Relaxed structures: I-42d ZnSnAs2(100) on P63/mmc CuAlO2(10-10)

1 cell of ZnSnAs2(100) on 2 of CuAlO2(10-10), with [010] along [1-210]; the film is strained by −3.1% and −3.5% in the plane and +3.4% along its normal. The learned potential PET-MAD placed the film on the substrate, for up to three pairs of terminations. DFT then relaxed up to 6 Å on each side of the interface, with the rest of the substrate held and the rest of the film rigid, and the same atoms of each slab alone.

The interface (32 Al, 32 As, 32 Cu, 64 O, 16 Sn and 16 Zn atoms), relaxed in r2SCAN+rVV10:
192
Lattice="5.667 0 0 0 11.297 0 0 0 57.6" pbc="T T F"
Cu 0 2.819 6.834
Cu 2.834 2.819 6.834
O 0 0.961 6.863
O 2.833 0.961 6.863
O 2.831 4.678 6.864
O 5.665 4.678 6.864
Al 1.416 0.203 7.681
Al 4.25 0.203 7.681
Al 1.415 5.437 7.68
Al 4.249 5.437 7.68
O 2.831 6.596 8.39
O 5.665 6.596 8.39
O 2.833 10.343 8.393
O 5.666 10.343 8.393
Cu 2.831 8.469 8.491
Cu 5.665 8.469 8.491
O 1.417 0.965 9.369
O 4.251 0.965 9.369
Cu 1.416 2.822 9.367
Cu 4.249 2.822 9.367
O 1.416 4.679 9.369
O 4.249 4.679 9.369
Al 2.833 5.67 10.127
Al 5.666 5.67 10.127
Al 0 11.273 10.128
Al 2.833 11.273 10.128
O 1.416 6.624 10.94
O 4.25 6.624 10.94
Cu 1.418 8.472 10.932
Cu 4.251 8.472 10.932
O 1.417 10.319 10.941
O 4.251 10.319 10.941
O 0 0.956 11.773
O 2.834 0.956 11.773
Cu 0.001 2.824 11.77
Cu 2.834 2.824 11.77
O 2.833 4.691 11.772
O 5.666 4.691 11.772
Al 1.417 0 12.59
Al 4.25 0 12.59
Al 1.417 5.649 12.59
Al 4.25 5.649 12.59
O 0 6.611 13.408
O 2.834 6.611 13.408
Cu 0 8.473 13.408
Cu 2.834 8.473 13.408
O 0 10.334 13.408
O 2.834 10.334 13.408
O 1.417 0.963 14.226
O 4.25 0.963 14.226
Cu 1.417 2.824 14.226
Cu 4.25 2.824 14.226
O 1.417 4.686 14.226
O 4.25 4.686 14.226
Al 0 0 15.043
Al 2.834 0 15.043
Al 0 5.649 15.043
Al 2.834 5.649 15.043
O 1.417 6.611 15.861
O 4.25 6.611 15.861
Cu 1.417 8.473 15.861
Cu 4.25 8.473 15.861
O 1.417 10.334 15.861
O 4.25 10.334 15.861
O 0 0.963 16.679
O 2.834 0.963 16.679
Cu 0 2.824 16.679
Cu 2.834 2.824 16.679
O 0 4.686 16.679
O 2.834 4.686 16.679
Al 1.417 0 17.497
Al 4.25 0 17.497
Al 1.417 5.649 17.497
Al 4.25 5.649 17.497
O 0 6.611 18.315
O 2.834 6.611 18.315
Cu 0 8.473 18.315
Cu 2.834 8.473 18.315
O 0 10.334 18.315
O 2.834 10.334 18.315
O 1.417 0.963 19.133
O 4.25 0.963 19.133
Cu 1.417 2.824 19.133
Cu 4.25 2.824 19.133
O 1.417 4.686 19.133
O 4.25 4.686 19.133
Al 0 0 19.951
Al 2.834 0 19.951
Al 0 5.649 19.951
Al 2.834 5.649 19.951
O 1.415 6.606 20.773
O 4.248 6.609 20.768
Cu 1.414 8.472 20.765
Cu 4.255 8.473 20.764
O 1.416 10.333 20.764
O 4.257 10.335 20.766
O 0.007 0.973 21.59
O 2.838 0.966 21.583
Cu 0.007 2.826 21.633
Cu 2.832 2.821 21.625
O 2.835 4.679 21.607
O 5.659 4.684 21.609
Al 1.422 0.013 22.406
Al 4.262 0.021 22.407
Al 1.41 5.636 22.41
Al 4.246 5.638 22.411
O 2.84 6.619 23.195
O 5.648 6.647 23.188
Cu 2.842 8.463 23.158
Cu 5.662 8.503 23.189
O 0.012 10.348 23.218
O 2.843 10.299 23.161
O 1.474 0.919 24.07
O 4.221 0.959 24.06
Cu 1.46 2.826 24.083
Cu 4.238 2.839 24.077
O 1.392 4.734 24.085
O 4.252 4.733 24.179
Al 0.002 5.839 24.843
Al 2.859 11.116 24.807
Al 2.816 5.801 24.855
Al 0.008 11.262 24.898
O 1.421 6.622 25.663
Cu 1.449 8.467 25.686
Cu 4.248 8.518 25.69
O 1.463 10.323 25.737
O 4.26 10.359 25.656
O 4.237 6.635 25.751
As 2.029 3.188 26.736
As 0.194 1.571 26.844
Zn 1.061 10.764 27.835
Zn 4.532 6.963 27.901
Sn 0.764 5.078 28.193
Sn 3.918 2.29 28.4
As 5.516 8.988 29.093
As 2.788 6.182 29.418
As 2.552 0.416 29.506
As 5.509 3.477 30.007
Sn 1.283 7.676 30.929
Zn 1.336 1.896 31.02
Sn 4.18 10.36 30.964
Zn 3.975 4.912 31.09
As 2.679 3.404 32.384
As 5.66 0.582 32.511
As 5.363 6.226 32.513
As 2.676 9.052 32.64
Sn 4.094 1.985 34.027
Sn 1.262 4.819 34.027
Zn 4.096 7.645 34.025
Zn 1.26 10.461 34.025
As 5.513 9.053 35.409
As 2.529 0.577 35.538
As 2.827 6.231 35.536
As 5.51 3.404 35.665
Zn 4.094 4.813 37.05
Zn 1.262 1.997 37.05
Sn 1.261 7.633 37.052
Sn 4.095 10.467 37.052
As 2.679 3.404 38.434
As 5.66 0.582 38.561
As 5.363 6.226 38.563
As 2.676 9.052 38.691
Sn 4.094 1.985 40.077
Sn 1.262 4.819 40.077
Zn 4.096 7.645 40.075
Zn 1.26 10.461 40.075
As 5.513 9.053 41.459
As 2.529 0.577 41.588
As 2.827 6.231 41.586
As 5.51 3.404 41.716
Zn 1.262 1.997 43.1
Zn 4.094 4.813 43.1
Sn 1.261 7.633 43.102
Sn 4.095 10.467 43.102
As 2.679 3.404 44.484
As 5.66 0.582 44.611
As 5.363 6.226 44.613
As 2.676 9.052 44.741
Sn 1.225 4.769 46.13
Zn 4.078 7.626 46.13
Zn 1.288 10.458 46.073
Sn 4.041 1.983 46.168
As 5.567 9.055 47.385
As 2.723 6.235 47.602
As 2.622 0.41 47.677
As 5.452 3.423 47.885
Zn 0.677 1.323 48.728
Zn 4.42 5.368 49.023
Sn 1.353 7.815 49.157
Sn 4.538 10.632 49.167
As 3.384 8.728 50.733
As 5.088 6.897 50.763

The strained slab of I-42d ZnSnAs2(100) alone (32 As, 16 Sn and 16 Zn atoms), relaxed in r2SCAN+rVV10:
64
Lattice="5.667 0 0 0 11.297 0 0 0 38.4" pbc="T T F"
As 0.257 1.233 7.027
As 1.949 3.061 7.041
Sn 3.983 2.159 8.621
Sn 0.811 4.989 8.591
Zn 0.895 11.01 8.784
Zn 4.668 6.953 9.031
As 5.553 9.052 9.882
As 2.72 6.064 10.083
As 2.622 0.57 10.169
As 5.439 3.416 10.371
Zn 1.262 1.98 11.623
Sn 1.309 7.629 11.607
Sn 4.121 10.399 11.64
Zn 4.044 4.811 11.687
As 2.67 3.394 13.022
As 5.651 0.572 13.149
As 5.354 6.215 13.151
As 2.667 9.042 13.279
Sn 4.085 1.974 14.665
Sn 1.253 4.808 14.665
Zn 4.087 7.635 14.664
Zn 1.251 10.451 14.663
As 5.504 9.042 16.047
As 2.52 0.567 16.177
As 2.818 6.22 16.174
As 5.501 3.393 16.304
Zn 1.253 1.986 17.689
Zn 4.085 4.803 17.689
Sn 1.252 7.623 17.691
Sn 4.086 10.457 17.691
As 2.67 3.394 19.073
As 5.651 0.572 19.2
As 5.354 6.215 19.202
As 2.667 9.042 19.329
Sn 4.085 1.974 20.716
Sn 1.253 4.808 20.716
Zn 4.087 7.635 20.714
Zn 1.251 10.451 20.714
As 5.504 9.042 22.098
As 2.52 0.567 22.227
As 2.818 6.22 22.225
As 5.501 3.393 22.354
Zn 1.253 1.986 23.739
Zn 4.085 4.803 23.739
Sn 1.252 7.623 23.741
Sn 4.086 10.457 23.741
As 2.67 3.394 25.123
As 5.651 0.572 25.25
As 5.354 6.215 25.252
As 2.667 9.042 25.379
Zn 1.279 10.448 26.712
Sn 4.032 1.973 26.807
Sn 1.216 4.758 26.768
Zn 4.069 7.615 26.768
As 5.558 9.045 28.024
As 2.714 6.225 28.24
As 2.613 0.4 28.315
As 5.443 3.413 28.524
Zn 0.668 1.313 29.367
Zn 4.411 5.357 29.661
Sn 1.344 7.804 29.796
Sn 4.529 10.622 29.806
As 5.079 6.887 31.402
As 3.375 8.718 31.372

The interface (32 Al, 32 As, 32 Cu, 64 O, 16 Sn and 16 Zn atoms), relaxed in r2SCAN+rVV10:
192
Lattice="5.667 0 0 0 11.297 0 0 0 57.6" pbc="T T F"
O 0 0.961 6.589
O 2.833 0.961 6.589
Cu 0 2.819 6.56
Cu 2.834 2.819 6.56
O 2.831 4.678 6.59
O 5.665 4.678 6.59
Al 1.416 0.203 7.408
Al 4.25 0.203 7.408
Al 1.415 5.437 7.407
Al 4.249 5.437 7.407
O 2.831 6.596 8.117
O 5.665 6.596 8.117
O 2.833 10.343 8.119
O 5.666 10.343 8.119
Cu 2.831 8.469 8.217
Cu 5.665 8.469 8.217
O 1.417 0.965 9.095
O 4.251 0.965 9.095
Cu 1.416 2.822 9.093
Cu 4.249 2.822 9.093
O 1.416 4.679 9.095
O 4.249 4.679 9.095
Al 2.833 5.67 9.853
Al 5.666 5.67 9.853
Al 0 11.273 9.854
Al 2.833 11.273 9.854
O 1.416 6.624 10.666
O 4.25 6.624 10.666
Cu 1.418 8.472 10.658
Cu 4.251 8.472 10.658
O 1.417 10.319 10.668
O 4.251 10.319 10.668
O 0 0.956 11.499
O 2.834 0.956 11.499
Cu 0.001 2.824 11.496
Cu 2.834 2.824 11.496
O 2.833 4.691 11.498
O 5.666 4.691 11.498
Al 1.417 0 12.316
Al 4.25 0 12.316
Al 1.417 5.649 12.316
Al 4.25 5.649 12.316
O 0 6.611 13.134
O 2.834 6.611 13.134
Cu 0 8.473 13.134
Cu 2.834 8.473 13.134
O 0 10.334 13.134
O 2.834 10.334 13.134
O 1.417 0.963 13.952
O 4.25 0.963 13.952
Cu 1.417 2.824 13.952
Cu 4.25 2.824 13.952
O 1.417 4.686 13.952
O 4.25 4.686 13.952
Al 0 0 14.77
Al 2.834 0 14.77
Al 0 5.649 14.77
Al 2.834 5.649 14.77
O 1.417 6.611 15.588
O 4.25 6.611 15.588
Cu 1.417 8.473 15.588
Cu 4.25 8.473 15.588
O 1.417 10.334 15.588
O 4.25 10.334 15.588
O 0 0.963 16.406
O 2.834 0.963 16.406
Cu 0 2.824 16.406
Cu 2.834 2.824 16.406
O 0 4.686 16.406
O 2.834 4.686 16.406
Al 1.417 0 17.224
Al 4.25 0 17.224
Al 1.417 5.649 17.224
Al 4.25 5.649 17.224
O 0 6.611 18.042
O 2.834 6.611 18.042
Cu 0 8.473 18.042
Cu 2.834 8.473 18.042
O 0 10.334 18.042
O 2.834 10.334 18.042
O 1.417 0.963 18.86
O 4.25 0.963 18.86
Cu 1.417 2.824 18.86
Cu 4.25 2.824 18.86
O 1.417 4.686 18.86
O 4.25 4.686 18.86
Al 0 0 19.678
Al 2.834 0 19.678
Al 0 5.649 19.678
Al 2.834 5.649 19.678
O 1.417 6.606 20.5
O 4.247 6.606 20.498
Cu 1.417 8.472 20.501
Cu 4.25 8.473 20.502
O 1.418 10.338 20.494
O 4.253 10.338 20.494
O 0.004 0.973 21.322
O 2.838 0.969 21.323
Cu 0 2.825 21.333
Cu 2.834 2.821 21.334
O 2.831 4.674 21.325
O 5.662 4.678 21.326
Al 1.42 0.014 22.131
Al 4.259 0.018 22.136
Al 1.414 5.629 22.134
Al 4.242 5.628 22.138
O 2.834 6.597 22.937
O 5.652 6.621 22.911
Cu 2.835 8.455 22.942
Cu 5.666 8.481 22.935
O 0.003 10.337 22.918
O 2.847 10.314 22.897
O 1.436 0.957 23.827
Cu 1.415 2.814 23.758
Cu 4.252 2.819 23.777
O 1.397 4.673 23.825
O 4.25 0.954 23.851
O 4.252 4.689 23.861
Al 0.01 5.806 24.55
Al 2.828 11.113 24.548
Al 2.795 5.737 24.596
Al 0.036 11.177 24.585
O 1.405 6.578 25.37
O 1.427 10.341 25.359
O 4.276 10.374 25.405
O 4.23 6.543 25.458
Cu 1.404 8.463 25.545
Cu 4.269 8.471 25.503
Zn 4.32 11.134 27.409
As 0.087 1.678 27.677
As 2.569 4.079 27.673
Sn 4.148 5.963 27.678
As 0.344 7.614 28.108
As 2.649 9.633 28.116
Zn 4.253 2.908 29.266
Sn 1.387 0.227 29.438
Zn 1.504 5.713 29.398
Sn 4.319 8.671 29.832
As 0.006 4.339 30.802
As 3.043 1.575 30.953
As 2.68 7.107 31.053
As 0.139 10.155 31.256
Zn 4.29 0.13 32.516
Sn 1.457 2.951 32.518
Sn 4.292 5.785 32.518
Zn 1.459 8.611 32.516
As 2.876 10.019 33.9
As 5.559 1.543 34.029
As 0.19 7.196 34.027
As 2.873 4.369 34.157
Sn 1.458 0.136 35.543
Zn 4.292 2.962 35.542
Zn 1.457 5.779 35.541
Sn 4.291 8.599 35.543
As 0.042 4.37 36.925
As 3.023 1.548 37.052
As 2.726 7.191 37.054
As 0.039 10.018 37.182
Zn 4.29 0.13 38.566
Sn 1.457 2.951 38.568
Sn 4.292 5.785 38.569
Zn 1.459 8.611 38.567
As 2.876 10.019 39.95
As 5.559 1.543 40.08
As 0.19 7.196 40.078
As 2.873 4.369 40.207
Sn 1.458 0.136 41.594
Zn 4.292 2.962 41.592
Zn 1.457 5.779 41.592
Sn 4.291 8.599 41.594
As 0.042 4.37 42.976
As 3.023 1.548 43.103
As 2.726 7.191 43.105
As 0.039 10.018 43.232
Zn 4.29 0.13 44.617
Sn 1.457 2.951 44.619
Sn 4.292 5.785 44.619
Zn 1.459 8.611 44.617
As 2.879 10.023 45.997
As 5.494 1.553 46.059
As 0.205 7.178 46.174
As 2.889 4.4 46.253
Sn 1.407 0.18 47.559
Zn 4.403 3.055 47.612
Zn 1.612 5.878 47.739
Sn 4.239 8.565 47.698
As 2.457 2.147 48.99
As 0.598 3.841 49.001
As 5.505 10.302 49.304
As 3.054 6.964 49.38
Zn 1.448 8.616 49.51
Sn 0.704 2.175 50.991

The strained slab of I-42d ZnSnAs2(100) alone (32 As, 16 Sn and 16 Zn atoms), relaxed in r2SCAN+rVV10:
64
Lattice="5.667 0 0 0 11.297 0 0 0 38.4" pbc="T T F"
Sn 3.227 6.917 6.963
Zn 4.297 0.091 8.201
As 0.213 1.768 8.368
As 2.675 9.713 8.472
As 3.444 4.906 8.653
As 5.295 6.59 8.676
Zn 4.441 2.864 10.027
Sn 1.385 0.162 10.071
Zn 1.628 5.646 10.132
Sn 4.275 8.51 10.201
As 0.056 4.352 11.485
As 3.026 1.567 11.567
As 2.654 7.182 11.691
As 0.029 10.018 11.758
Zn 4.28 0.137 13.135
Sn 1.447 2.957 13.137
Sn 4.282 5.791 13.137
Zn 1.449 8.617 13.135
As 2.866 10.025 14.519
As 5.55 1.549 14.648
As 0.18 7.202 14.646
As 2.863 4.376 14.775
Sn 1.448 0.142 16.162
Zn 4.282 2.969 16.16
Zn 1.447 5.785 16.16
Sn 4.281 8.605 16.162
As 0.032 4.376 17.544
As 3.013 1.554 17.671
As 2.716 7.198 17.673
As 0.03 10.024 17.801
Zn 4.28 0.137 19.185
Sn 1.447 2.957 19.187
Sn 4.282 5.791 19.187
Zn 1.449 8.617 19.185
As 2.866 10.025 20.569
As 5.55 1.549 20.698
As 0.18 7.202 20.696
As 2.863 4.376 20.826
Sn 1.448 0.142 22.212
Zn 4.282 2.969 22.21
Zn 1.447 5.785 22.21
Sn 4.281 8.605 22.212
As 0.032 4.376 23.594
As 3.013 1.554 23.721
As 2.716 7.198 23.723
As 0.03 10.024 23.851
Zn 4.28 0.137 25.235
Sn 1.447 2.957 25.237
Sn 4.282 5.791 25.238
Zn 1.449 8.617 25.236
As 2.87 10.029 26.616
As 5.484 1.559 26.677
As 0.196 7.184 26.792
As 2.879 4.406 26.872
Sn 1.397 0.186 28.178
Zn 4.393 3.062 28.23
Sn 4.229 8.572 28.317
Zn 1.602 5.885 28.357
As 2.447 2.153 29.608
As 0.588 3.847 29.62
As 5.495 10.308 29.923
As 3.044 6.97 29.998
Zn 1.438 8.622 30.129
Sn 0.694 2.182 31.61
